Relaxed structures from a DFT study of the aqueous equilibrium [Ag(H2O)4]⁺ ⇌ [Ag(OH)(H2O)] + 2 H2O + H⁺

They can include metastable forms and fragments. Learned potentials proposed many of the starting structures.

A dissolved species (1 Ag, 4 H and 2 O atoms, charge +1, singlet), relaxed in B3LYP-D4 in a continuum of water:
7
pbc="F F F"
Ag 0.161 0.015 -0.066
O -0.508 1.519 -1.509
O 0.952 -1.462 1.343
H -1.4 1.339 -1.852
H 0.486 -1.45 2.196
H -0.556 2.412 -1.128
H 0.867 -2.374 1.018

A dissolved species (1 Ag, 6 H and 3 O atoms, charge +1, singlet), relaxed in B3LYP-D4 in a continuum of water:
10
pbc="F F F"
Ag -0.219 -0.302 0.051
O -2.224 -1.022 0.835
O 2.05 -0.578 0.568
O 0.288 0.936 -1.913
H -0.464 1.474 -2.209
H -2.219 -1.131 1.8
H 2.535 0.256 0.459
H 2.188 -0.825 1.497
H -2.935 -0.384 0.659
H 0.999 1.576 -1.747

A dissolved species (1 Ag, 8 H and 4 O atoms, charge +1, singlet), relaxed in B3LYP-D4 in a continuum of water:
13
pbc="F F F"
Ag 0.148 0.189 -0.091
O -0.12 0.106 -2.493
O -1.224 -1.598 0.837
O 2.456 -0.473 0.19
O -0.42 2.284 0.907
H 2.572 -1.394 -0.096
H -1.36 2.482 0.766
H -1.109 -1.641 1.8
H -0.97 0.497 -2.751
H -2.164 -1.391 0.715
H -0.324 2.233 1.871
H 2.696 -0.479 1.131
H -0.179 -0.817 -2.786

A dissolved species (1 Ag, 6 H and 3 O atoms, charge +1, singlet), relaxed in B3LYP-D4 in a continuum of water:
10
pbc="F F F"
Ag -0.138 -0.339 -0.035
O 1.786 1.043 -0.47
O -1.457 0.097 -1.872
O 0.096 -1.641 1.828
H 2.364 1.1 0.308
H 1.523 1.961 -0.646
H -1.447 1.04 -2.103
H -2.392 -0.113 -1.717
H -0.748 -2.022 2.12
H 0.413 -1.126 2.588

A dissolved species (1 Ag, 6 H and 3 O atoms, charge +1, singlet), relaxed in B3LYP-D4 in a continuum of water:
10
pbc="F F F"
Ag -0.143 -0.299 0.188
O 0.383 -0.209 -2.113
O 1.925 0.684 0.752
O -1.855 -1.19 1.382
H 0.76 0.655 -2.347
H -0.407 -0.292 -2.67
H 2.166 1.374 0.113
H 1.895 1.14 1.609
H -2.032 -0.691 2.196
H -2.692 -1.173 0.89

A dissolved species (1 Ag, 10 H and 5 O atoms, charge +1, singlet), relaxed in B3LYP-D4 in a continuum of water:
16
pbc="F F F"
Ag 0.033 0.015 0.036
O 0.456 -0.129 -2.413
O 1.853 -0.695 1.565
O -2.026 0.857 1.127
O -0.764 -2.36 -0.014
O 0.751 2.407 -0.139
H 0.395 -1.058 -2.684
H -0.272 0.307 -2.882
H 2.566 -1.081 1.032
H 2.252 0.094 1.966
H -2.588 0.104 1.372
H -2.553 1.348 0.477
H -1.584 -2.409 -0.53
H -1.027 -2.624 0.882
H 1.63 2.451 -0.546
H 0.878 2.772 0.751

A dissolved species (1 Ag, 10 H and 5 O atoms, charge +1, singlet), relaxed in B3LYP-D4 in a continuum of water:
16
pbc="F F F"
Ag 0.039 0.02 0.04
O 0.42 -0.121 -2.414
O 1.845 -0.692 1.587
O -2.063 0.845 1.064
O -0.74 -2.361 0.025
O 0.787 2.402 -0.097
H 0.342 -1.048 -2.688
H -0.31 0.327 -2.87
H 2.521 -1.164 1.076
H 2.302 0.096 1.921
H -2.678 0.102 1.164
H -2.507 1.444 0.442
H -1.579 -2.416 -0.461
H -0.968 -2.624 0.93
H 1.662 2.439 -0.514
H 0.93 2.751 0.796

A dissolved species with 12 outer waters (1 Ag, 34 H and 17 O atoms, charge +1, singlet), relaxed in B3LYP-D4 in a continuum of water:
52
pbc="F F F"
Ag 0.387 0.298 0.172
O 0.442 -0.124 -2.107
O 2.267 -0.863 1.316
O -0.779 0.256 2.255
O -0.917 -3.099 0.135
O 0.408 2.876 0.293
H 0.53 -1.109 -2.154
H -0.489 0.1 -2.383
H 2.756 -1.213 0.528
H 2.759 -0.069 1.629
H -0.644 -0.676 2.531
H -1.725 0.374 1.999
H -1.64 -2.453 -0.055
H -0.534 -2.835 1
H 1.326 2.956 -0.056
H 0.507 2.878 1.275
O -2.142 0.497 -2.496
H -2.485 -0.211 -1.9
H -2.174 1.305 -1.936
O 3.313 1.575 2.026
H 3.34 2.034 1.151
H 4.183 1.711 2.43
O -3.186 0.809 1.124
H -2.902 1.544 0.524
H -3.987 1.116 1.574
O 3.055 2.73 -0.452
H 3.593 3.48 -0.745
H 3.109 2.051 -1.174
O 3.007 0.732 -2.292
H 3.337 0.897 -3.188
H 2.045 0.524 -2.389
O 3.351 -1.778 -1.016
H 3.37 -0.93 -1.509
H 2.532 -2.22 -1.335
O -2.129 2.609 -0.653
H -1.202 2.795 -0.362
H -2.537 3.471 -0.821
O 0.282 -2.267 2.521
H 0.527 -2.842 3.26
H 1.118 -1.85 2.196
O 0.874 -2.783 -1.828
H 0.728 -3.461 -2.505
H 0.215 -2.964 -1.098
O 0.812 2.42 3.005
H 0.252 1.62 2.897
H 1.724 2.115 2.805
O -2.932 -1.352 -0.58
H -3.78 -1.822 -0.752
H -3.134 -0.655 0.085
O -5.256 -2.742 -1.16
H -5.566 -3.291 -0.422
H -6.007 -2.162 -1.361

A dissolved species with 12 outer waters (1 Ag, 34 H and 17 O atoms, charge +1, singlet), relaxed in B3LYP-D4 in a continuum of water:
52
pbc="F F F"
Ag 0.115 -0.124 -0.13
O 1.099 -0.509 -2.449
O 2.254 -0.674 0.996
O -1.483 0.724 1.615
O -1.291 -2.099 -0.467
O 0.629 2.343 -0.396
H 0.751 -1.411 -2.647
H 0.632 0.11 -3.062
H 2.861 -0.552 0.232
H 2.436 0.071 1.624
H -1.817 -0.03 2.162
H -2.226 1.019 1.039
H -2.233 -1.797 -0.518
H -1.202 -2.62 0.367
H 1.578 2.459 -0.654
H 0.555 2.632 0.54
O 0.225 2.643 2.318
H -0.159 3.368 2.833
H -0.491 1.962 2.2
O -2.245 -1.394 3.147
H -3.188 -1.607 3.085
H -1.779 -2.167 2.745
O 3.249 2.545 -1.13
H 3.482 1.589 -1.224
H 3.804 2.871 -0.405
O -0.084 -2.97 -2.723
H -0.572 -2.778 -1.882
H 0.487 -3.726 -2.521
O 1.833 -3.124 2.057
H 2.044 -2.225 1.695
H 2.2 -3.131 2.954
O -1.494 2.629 -1.979
H -0.686 2.627 -1.395
H -1.66 3.559 -2.195
O 2.599 1.359 2.777
H 3.317 1.963 2.535
H 1.771 1.889 2.674
O -3.823 -1.132 -0.721
H -4.428 -1.432 -0.026
H -3.715 -0.163 -0.567
O -3.314 1.529 -0.272
H -2.722 1.976 -0.931
H -4.031 2.154 -0.087
O 3.527 -0.164 -1.393
H 2.692 -0.342 -1.904
H 4.241 -0.628 -1.854
O -0.839 -3.391 1.9
H 0.15 -3.334 2.01
H -1.071 -4.325 2.01
O -0.265 1.258 -4.032
H -0.921 0.808 -4.586
H -0.79 1.763 -3.366

A dissolved species with 12 outer waters (1 Ag, 30 H and 15 O atoms, charge +1, singlet), relaxed in B3LYP-D4 in a continuum of water:
46
pbc="F F F"
Ag -0.415 -1.882 1.769
O -2.455 -2.772 1.79
O 1.772 -1.663 1.609
O -1.116 0.376 0.824
H -2.08 0.553 0.802
H -3.039 -2.176 2.327
H 2.08 -0.711 1.657
H 2.282 -2.184 2.281
H -2.761 -2.642 0.859
H -0.64 1.238 0.892
O -0.744 -0.902 -1.54
H -0.82 -0.375 -0.703
H 0.136 -1.341 -1.471
O -0.64 1.208 -3.266
H -0.682 0.387 -2.712
H -0.302 0.917 -4.127
O 3.176 0.614 -1.22
H 2.731 -0.255 -1.325
H 2.504 1.285 -1.491
O 1.241 2.528 -1.767
H 0.563 2.118 -2.36
H 1.555 3.344 -2.221
O 1.829 -1.869 -1.141
H 1.888 -1.961 -0.16
H 2.184 -2.692 -1.509
O 0.506 2.557 0.832
H 0.286 3.442 1.157
H 0.745 2.66 -0.128
O -3.878 0.215 0.574
H -3.764 -0.564 -0.021
H -4.486 0.818 0.12
O 2.628 0.848 1.485
H 2.94 0.788 0.547
H 1.882 1.485 1.428
O 2.21 4.841 -2.941
H 1.547 5.344 -3.44
H 2.911 4.657 -3.588
O 3.078 -3.17 3.439
H 4.027 -3.264 3.26
H 3.035 -2.78 4.327
O -3.099 -2.065 -0.779
H -2.242 -1.779 -1.185
H -3.562 -2.591 -1.448
O -4.004 -0.931 3.059
H -4.109 -0.425 2.218
H -4.897 -1.231 3.289

A dissolved species with 12 outer waters (1 Ag, 30 H and 15 O atoms, charge +1, singlet), relaxed in B3LYP-D4 in a continuum of water:
46
pbc="F F F"
Ag -0.831 -0.773 1.676
O -2.869 -1.418 2.264
O 1.382 -0.64 1.58
O -1.04 0.765 -0.262
H -1.956 0.875 -0.606
H -3.252 -0.725 2.857
H 1.791 0.256 1.676
H 1.922 -1.302 2.09
H -3.44 -1.429 1.449
H -0.715 1.656 0.019
O -2.201 -0.235 -3.758
H -2.217 0.374 -4.512
H -1.274 -0.197 -3.411
O 3.549 1.172 -1.028
H 4.51 1.122 -1.147
H 3.22 0.234 -1.038
O 1.928 1.978 -3.131
H 1.527 2.835 -2.92
H 2.566 1.806 -2.4
O 0.235 -0.13 -2.491
H -0.197 0.205 -1.663
H 0.784 0.632 -2.798
O -3.897 0.513 3.904
H -3.797 0.285 4.843
H -3.421 1.354 3.807
O 2.428 1.847 1.368
H 3.042 2.243 2.005
H 2.951 1.687 0.541
O 3.263 -3.605 0.068
H 2.876 -2.85 -0.436
H 2.715 -4.371 -0.16
O -3.484 0.626 -1.521
H -3.103 0.36 -2.399
H -4.077 1.372 -1.698
O 2.273 -1.237 -0.945
H 1.882 -1.033 -0.06
H 1.557 -1.009 -1.584
O 2.876 -2.611 2.614
H 3.019 -3.068 1.747
H 2.391 -3.247 3.161
O 0.114 3.098 0.55
H 0.958 2.732 0.91
H -0.32 3.523 1.305
O -4.312 -1.497 -0.008
H -4.088 -0.718 -0.575
H -5.272 -1.456 0.118
